Relaxed surfaces of KIn4 (I4/mmm)

Miller indices refer to the conventional cell with roughly a = 4.8 Å, c = 12.8 Å. A slab's termination, or an adsorbate's site, needn't be the most stable one. Unless it was free, the lattice is the bulk crystal's, which may come from another functional.

A (101) slab (24 In and 6 K atoms), relaxed in r2SCAN:
30
Lattice="7.2382 0 0 3.2466 9.1356 0 0 0 29.1536" pbc="T T F"
K 3.369 9.066 7.78
In 3.713 1.27 8.852
In 5.261 5.807 8.937
In 5.944 3.041 9.431
In 7.481 7.602 9.438
In 1.329 2.179 10.284
In 2.809 6.592 10.309
In 3.67 3.838 11.213
In 5.188 8.414 11.204
K 5.648 0.559 12.283
K 7.258 5.126 12.307
In 1.981 1.861 13.307
In 3.593 6.436 13.3
In 4.313 3.615 14.144
In 5.934 8.175 14.133
In 6.917 2.684 15.01
In 8.542 7.259 15.02
In 2.01 4.438 15.846
In 3.645 8.998 15.854
K 3.972 1.173 16.847
K 5.581 5.739 16.871
In 7.56 2.46 17.94
In 9.288 7.02 17.95
In 4.429 8.842 18.845
In 2.663 4.119 18.869
In 5.286 3.258 19.723
In 6.995 7.832 19.716
In 5.969 0.492 20.216
In 7.517 5.028 20.301
K 3.869 6.368 21.373

A (101) slab (12 In and 3 K atoms), relaxed in r2SCAN with the first 5 atoms held:
15
Lattice="4.8477 0 0 -2.4238 6.8203 0 0 0 28.0208" pbc="T T F"
K 2.424 5.098 12.311
In 2.424 1.257 13.444
In 0 2.901 14.069
In 0 5.571 15.084
In 0 0.395 15.71
K 0 0.195 7.879
In 2.424 3.06 8.834
In 0 4.597 9.425
In 2.424 0.53 10.459
In 0 2.196 11.179
K 2.424 3.284 16.828
In 0 6.317 17.985
In 0 1.11 18.763
In 0 3.814 19.689
In 2.424 5.356 20.144

A (112) slab (20 In and 5 K atoms), relaxed in r2SCAN:
25
Lattice="6.8556 0 0 0 7.2382 0 0 0 28.9892" pbc="T T F"
In 0 3.922 8.156
K 3.428 5.473 8.232
In 1.941 1.777 8.37
In 4.915 1.777 8.37
In 0 6.804 8.788
In 3.428 2.74 10.878
In 1.613 0.404 11.342
In 5.242 0.404 11.342
K 0 4.06 11.643
In 3.428 5.358 12.089
In 0 1.084 13.819
K 3.428 2.368 14.495
In 1.737 5.987 14.495
In 5.119 5.987 14.495
In 0 3.653 15.17
In 3.428 6.617 16.9
K 0 0.676 17.346
In 1.613 4.333 17.647
In 5.242 4.333 17.647
In 3.428 1.997 18.111
In 0 5.171 20.201
In 1.941 2.96 20.619
In 4.915 2.96 20.619
In 0 0.814 20.834
K 3.428 6.502 20.758

A (100) slab (24 In and 6 K atoms), relaxed in r2SCAN:
30
Lattice="4.8477 0 0 0 12.7502 0 0 0 27.6791" pbc="T T F"
K 0 0 7.579
In 2.424 3.287 7.708
In 0 4.931 7.673
In 0 7.819 7.673
In 2.424 9.463 7.708
In 2.424 1.451 10.018
In 2.424 11.299 10.018
In 0 3.268 10.184
K 2.424 6.375 10.25
In 0 9.482 10.184
K 0 0 12.533
In 2.424 3.159 12.571
In 2.424 9.591 12.571
In 0 4.939 12.691
In 0 7.811 12.691
In 2.424 1.436 14.988
In 2.424 11.314 14.988
In 0 3.216 15.108
K 2.424 6.375 15.146
In 0 9.534 15.108
K 0 0 17.43
In 2.424 3.107 17.495
In 2.424 9.643 17.495
In 0 4.924 17.662
In 0 7.826 17.662
In 2.424 1.444 20.006
In 0 3.088 19.972
In 0 9.662 19.972
In 2.424 11.306 20.006
K 2.424 6.375 20.1

A (110) slab (40 In and 10 K atoms), relaxed in r2SCAN:
50
Lattice="6.8556 0 0 0 12.7502 0 0 0 32.699" pbc="T T F"
K 3.428 6.375 7.877
In 0 4.928 8.235
In 0 7.822 8.235
In 1.945 3.229 9.519
In 4.911 3.229 9.519
In 1.945 9.521 9.519
In 4.911 9.521 9.519
In 0 1.45 10.822
In 0 11.3 10.822
K 3.428 0 10.918
In 3.428 4.973 11.505
In 3.428 7.777 11.505
K 0 6.375 11.551
In 1.578 3.153 12.895
In 5.278 3.153 12.895
In 1.578 9.597 12.895
In 5.278 9.597 12.895
In 3.428 1.438 14.427
In 3.428 11.312 14.427
K 0 0 14.467
In 0 4.934 14.812
In 0 7.816 14.812
K 3.428 6.375 14.855
In 1.817 3.188 16.35
In 5.039 3.188 16.35
In 1.817 9.563 16.35
In 5.039 9.563 16.35
K 3.428 0 17.844
In 0 1.441 17.887
In 0 11.309 17.887
K 0 6.375 18.232
In 3.428 4.937 18.272
In 3.428 7.813 18.272
In 1.578 3.222 19.804
In 5.278 3.222 19.804
In 1.578 9.528 19.804
In 5.278 9.528 19.804
K 0 0 21.148
In 3.428 1.402 21.194
In 3.428 11.348 21.194
K 3.428 6.375 21.781
In 0 4.925 21.878
In 0 7.825 21.878
In 1.945 3.146 23.18
In 4.911 3.146 23.18
In 1.945 9.604 23.18
In 4.911 9.604 23.18
In 0 1.447 24.464
In 0 11.303 24.464
K 3.428 0 24.822

A (213) slab (48 In and 12 K atoms), relaxed in r2SCAN:
60
Lattice="10.8397 0 0 -2.1679 14.3132 0 0 0 27.1472" pbc="T T F"
K -2.132 14.302 7.801
In 0.901 3.848 8.349
In -0.165 11.063 8.337
In 3.185 2.047 8.491
In 2.019 9.18 8.482
In 2.174 6.353 9.002
In 1.195 13.538 9.042
In 4.523 4.508 9.226
In 3.467 11.638 9.166
K 5.466 8.153 9.46
K 6.516 1.024 9.63
In 9.6 2.896 10.024
In 8.553 10.073 10.018
In 7.43 4.835 10.122
In 6.365 12.016 10.067
In 0.081 5.364 11.139
In 8.683 7.333 11.052
In -0.987 12.559 11.144
In 9.736 0.203 11.196
K 2.1 1.949 11.826
K 1.017 9.071 11.792
In 3.16 5.72 11.92
In 2.118 12.881 11.937
In 4.311 10.816 11.977
In 5.39 3.712 12.053
In 6.646 6.214 13.138
In 4.353 8.148 13.136
In 5.501 13.343 13.092
In 5.417 1.03 13.183
K 7.585 10.104 13.548
K 8.675 2.963 13.599
In 1.067 4.919 14.011
In 9.614 6.853 14.009
In 0.003 12.037 13.965
In 8.591 14.037 14.055
In 0.03 9.356 15.094
In 3.302 0.186 15.21
In 1.109 2.251 15.17
In 2.26 7.347 15.227
K 3.319 11.118 15.321
K 4.402 3.996 15.355
In 6.407 0.508 16.004
In 5.339 7.703 16.008
In 6.524 12.864 15.951
In 7.576 5.734 16.095
In 8.829 8.233 17.025
In 9.894 1.051 17.08
In 7.706 2.994 17.13
In 6.659 10.172 17.124
K -1.096 12.043 17.517
K -0.046 4.914 17.687
In 0.897 8.559 17.921
In 1.953 1.429 17.982
In 3.246 6.714 18.145
In 2.057 13.843 18.105
In 3.401 3.887 18.665
In 2.234 11.02 18.656
In 5.585 2.004 18.81
In 4.519 9.22 18.798
K 5.384 13.079 19.346

A (114) slab (48 In and 12 K atoms), relaxed in r2SCAN:
60
Lattice="9.9695 0 0 -4.7143 12.8753 0 0 0 29.5656" pbc="T T F"
K -3.889 12.376 7.76
In 3.698 1.879 8.025
In 1.288 8.308 8.053
In 1.127 2.975 8.952
In -1.255 9.376 8.951
In 1.881 5.785 9.177
In -0.45 12.213 9.187
In 4.357 4.27 9.433
In 2.046 10.737 9.363
K 7.023 1.893 9.821
K 4.632 8.246 9.872
In -0.434 4.913 10.958
In 6.627 5.351 11.037
In -2.762 11.315 11.05
In 4.267 11.805 11.026
In 3.27 1.367 11.193
In 0.913 7.799 11.231
In 0.336 1.642 11.46
In -2.014 8.06 11.469
K 2.969 4.725 12.647
K 0.652 11.156 12.624
In 5.274 1.779 13.282
In 2.913 8.194 13.336
In 8.079 0.858 13.435
In 5.724 7.278 13.455
In -0.439 3.591 13.693
In -2.796 9.986 13.735
In 4.353 10.797 13.831
In 6.704 4.373 13.86
K 1.719 0.626 14.765
K -0.637 7.071 14.8
In 4.347 3.324 15.706
In 1.984 9.775 15.735
In -0.836 10.586 15.831
In 1.52 4.106 15.873
In 5.327 0.419 16.111
In 2.972 6.839 16.131
In 3.424 12.378 16.229
In 5.777 5.918 16.284
K 8.083 2.971 16.919
K 5.685 9.416 16.941
In 0.745 6.054 18.106
In -1.619 12.512 18.097
In -4.545 12.773 18.335
In -2.188 6.33 18.372
In 4.425 2.346 18.529
In 2.07 8.767 18.54
In -0.87 9.257 18.516
In 1.516 2.784 18.608
K 4.028 5.803 19.744
K 1.705 12.326 19.694
In 6.695 3.427 20.132
In 4.291 9.835 20.203
In 9.171 1.912 20.389
In 6.787 8.359 20.379
In -0.045 4.722 20.614
In -2.378 11.196 20.615
In 7.353 5.818 21.541
In 5.049 12.264 21.512
K 0.256 8.196 21.805

A (102) slab (48 In and 12 K atoms), relaxed in r2SCAN:
60
Lattice="9.6953 0 0 0 16.0177 0 0 0 27.1363" pbc="T T F"
In 0 12.641 7.585
K 0 0.423 7.884
In 4.848 12.022 7.881
In 4.848 9.075 8.234
In 0 9.932 8.596
In 2.489 13.494 8.716
In 7.206 13.494 8.716
K 2.418 6.659 9.527
K 7.277 6.659 9.527
In 2.494 2.627 9.75
In 7.202 2.627 9.75
In 2.635 10.633 9.75
In 7.061 10.633 9.75
In 2.497 15.809 10.471
In 7.198 15.809 10.471
In 0 3.832 10.644
In 4.848 3.988 10.679
In 4.848 9.183 11.431
In 0 9.093 11.545
K 0 13.135 11.602
K 4.848 13.193 11.7
In 0 1.074 11.799
In 4.848 1.2 11.77
In 0 6.229 12.294
In 4.848 6.332 12.35
In 2.405 10.436 12.751
In 7.291 10.436 12.751
In 2.396 15.662 13.539
In 7.3 15.662 13.539
K 2.427 3.608 13.568
K 7.269 3.608 13.568
In 2.396 7.571 13.597
In 7.3 7.571 13.597
In 2.405 12.797 14.385
In 7.291 12.797 14.385
In 4.848 0.883 14.786
In 0 0.986 14.842
In 0 6.141 15.337
In 4.848 6.015 15.366
K 4.848 10.04 15.437
K 0 10.098 15.534
In 0 14.139 15.591
In 4.848 14.049 15.705
In 4.848 3.227 16.457
In 0 3.383 16.493
In 2.497 7.423 16.665
In 7.198 7.423 16.665
In 2.494 4.588 17.386
In 7.202 4.588 17.386
In 2.635 12.6 17.386
In 7.061 12.6 17.386
K 2.418 0.556 17.609
K 7.277 0.556 17.609
In 2.489 9.738 18.421
In 7.206 9.738 18.421
In 0 13.301 18.54
In 4.848 14.158 18.902
K 0 6.792 19.252
In 4.848 11.211 19.255
In 0 10.591 19.551
